Relaxed surfaces of Ti5Al11 (I-4m2)

Miller indices refer to the conventional cell with roughly a = 3.9 Å, c = 32.2 Å. A slab's termination, or an adsorbate's site, needn't be the most stable one. Unless it was free, the lattice is the bulk crystal's, which may come from another functional.

A (118) slab (44 Al and 20 Ti atoms), relaxed in RPBE:
64
Lattice="5.659 0 0 2.8295 19.8076 0 0 0 21.8383" pbc="T T F"
Al 1.461 0.816 7.225
Al 4.289 0.822 7.244
Al 2.852 18.16 7.228
Al 2.906 3.34 7.336
Al 1.356 5.774 7.279
Al 2.77 8.261 7.283
Al 5.615 8.288 7.256
Al 4.156 10.798 7.349
Al 5.697 13.248 7.302
Al 4.258 15.722 7.258
Al 7.084 15.748 7.265
Ti 5.712 3.227 7.502
Ti 7.014 10.701 7.522
Ti 4.245 5.852 7.61
Ti 2.807 13.309 7.606
Ti 5.679 18.184 7.586
Ti 2.853 1.61 9.727
Al 4.233 4.104 9.725
Al 2.804 6.689 9.729
Al 5.677 6.696 9.74
Ti 4.221 9.077 9.74
Al 2.835 11.569 9.743
Al 4.248 14.143 9.73
Al 7.055 14.145 9.747
Al 5.664 16.552 9.72
Al 4.234 19.035 9.71
Al 7.116 19.031 9.712
Al 5.676 1.72 9.768
Ti 1.414 4.27 9.819
Al 1.396 9.185 9.791
Ti 5.657 11.723 9.838
Ti 2.832 16.58 9.836
Ti 5.657 0 12
Al 1.396 2.538 12.047
Ti 1.414 7.453 12.019
Ti 5.662 14.951 12.003
Al 2.835 0.155 12.095
Ti 4.221 2.647 12.098
Al 2.804 5.035 12.11
Al 5.677 5.028 12.099
Al 4.233 7.619 12.113
Al 5.676 10.003 12.07
Ti 2.853 10.114 12.112
Al 4.287 12.501 12.127
Al 7.063 12.497 12.128
Al 2.835 14.979 12.118
Al 4.226 17.386 12.091
Al 7.077 17.388 12.109
Ti 4.245 5.871 14.229
Ti 5.637 18.222 14.232
Ti 1.355 1.023 14.316
Ti 5.712 8.497 14.336
Ti 2.849 13.347 14.252
Al 4.156 0.925 14.489
Al 2.906 8.384 14.502
Al 2.867 18.284 14.537
Al 5.615 3.435 14.583
Al 2.77 3.462 14.555
Al 1.356 5.949 14.559
Al 4.289 10.902 14.594
Al 7.12 10.908 14.613
Al 5.682 13.371 14.61
Al 4.255 15.784 14.574
Al 7.087 15.809 14.58

A (118) slab with N added as an adsorbate (44 Al, 1 N and 20 Ti atoms), relaxed in RPBE with the first 32 atoms held:
65
Lattice="5.659 0 0 2.8295 19.8076 0 0 0 21.8383" pbc="T T F"
Al 1.461 0.816 5.975
Al 4.289 0.822 5.994
Al 1.356 5.774 6.029
Al 2.77 8.261 6.033
Al 5.615 8.288 6.006
Al 4.258 15.722 6.008
Al 7.084 15.748 6.015
Al 2.852 18.16 5.978
Al 2.906 3.34 6.086
Al 4.156 10.798 6.099
Al 5.697 13.248 6.052
Ti 5.712 3.227 6.252
Ti 7.014 10.701 6.272
Ti 5.679 18.184 6.336
Ti 4.245 5.852 6.36
Ti 2.807 13.309 6.356
Ti 2.853 1.61 8.477
Al 5.676 1.72 8.518
Al 4.233 4.104 8.475
Al 2.804 6.689 8.479
Al 5.677 6.696 8.49
Ti 4.221 9.077 8.49
Al 1.396 9.185 8.541
Al 2.835 11.569 8.493
Al 4.248 14.143 8.48
Al 7.055 14.145 8.497
Al 5.664 16.552 8.47
Al 4.234 19.035 8.46
Al 7.116 19.031 8.462
Ti 1.414 4.27 8.569
Ti 5.657 11.723 8.588
Ti 2.832 16.58 8.586
Ti 1.438 7.464 10.738
Ti 8.482 19.8 10.745
Al 2.829 0.147 10.841
Al 1.386 2.541 10.804
Al 2.831 5.047 10.849
Al 5.677 9.976 10.835
Ti 2.85 10.127 10.835
Ti 5.661 14.946 10.751
Al 4.223 17.381 10.837
Ti 4.207 2.65 10.85
Al 5.689 5.03 10.884
Al 4.244 7.611 10.885
Al 4.292 12.498 10.881
Al 7.059 12.497 10.877
Al 2.834 14.977 10.864
Al 7.074 17.382 10.854
Ti 2.847 13.346 13
Ti 5.63 18.209 12.975
Ti 1.355 0.993 13.065
Ti 4.302 5.869 13.138
Al 2.857 8.447 13.119
Al 4.147 0.889 13.245
Ti 5.696 8.452 13.247
Al 5.595 3.321 13.284
Al 2.746 3.42 13.349
Al 1.476 5.961 13.328
Al 4.25 15.782 13.326
Al 7.084 15.807 13.327
Al 2.86 18.272 13.284
Al 4.274 10.92 13.363
Al 7.12 10.935 13.385
Al 5.682 13.38 13.357
N 5.601 6.783 14.138

A (118) slab with N added as an adsorbate (44 Al, 1 N and 20 Ti atoms), relaxed in RPBE with the first 32 atoms held:
65
Lattice="5.659 0 0 2.8295 19.8076 0 0 0 21.8383" pbc="T T F"
Al 1.461 0.816 5.975
Al 4.289 0.822 5.994
Al 1.356 5.774 6.029
Al 2.77 8.261 6.033
Al 5.615 8.288 6.006
Al 4.258 15.722 6.008
Al 7.084 15.748 6.015
Al 2.852 18.16 5.978
Al 2.906 3.34 6.086
Al 4.156 10.798 6.099
Al 5.697 13.248 6.052
Ti 5.712 3.227 6.252
Ti 7.014 10.701 6.272
Ti 5.679 18.184 6.336
Ti 4.245 5.852 6.36
Ti 2.807 13.309 6.356
Ti 2.853 1.61 8.477
Al 5.676 1.72 8.518
Al 4.233 4.104 8.475
Al 2.804 6.689 8.479
Al 5.677 6.696 8.49
Ti 4.221 9.077 8.49
Al 1.396 9.185 8.541
Al 2.835 11.569 8.493
Al 4.248 14.143 8.48
Al 7.055 14.145 8.497
Al 5.664 16.552 8.47
Al 4.234 19.035 8.46
Al 7.116 19.031 8.462
Ti 1.414 4.27 8.569
Ti 5.657 11.723 8.588
Ti 2.832 16.58 8.586
Ti 5.653 0.007 10.747
Al 2.829 0.16 10.845
Al 1.388 2.551 10.802
Al 2.795 5.029 10.839
Al 5.646 5.03 10.833
Ti 1.413 7.435 10.765
Al 4.218 7.615 10.834
Al 5.684 9.987 10.822
Ti 5.664 14.958 10.751
Al 4.224 17.393 10.836
Ti 4.214 2.66 10.861
Ti 2.875 10.108 10.896
Al 4.287 12.518 10.867
Al 7.062 12.498 10.885
Al 2.835 14.988 10.86
Al 7.075 17.395 10.854
Ti 2.849 13.38 13
Ti 5.632 18.23 12.975
Ti 1.344 1.024 13.066
Ti 4.198 5.886 13.076
Al 4.145 0.916 13.249
Al 1.345 5.859 13.15
Ti 5.568 8.561 13.234
Al 2.752 3.42 13.345
Al 2.7 8.433 13.276
Al 4.287 11.031 13.297
Al 4.251 15.81 13.326
Al 7.089 15.837 13.325
Al 2.863 18.295 13.283
Al 5.592 3.411 13.374
Al 5.69 13.425 13.362
Al 7.12 10.957 13.458
N 4.231 7.525 14.044
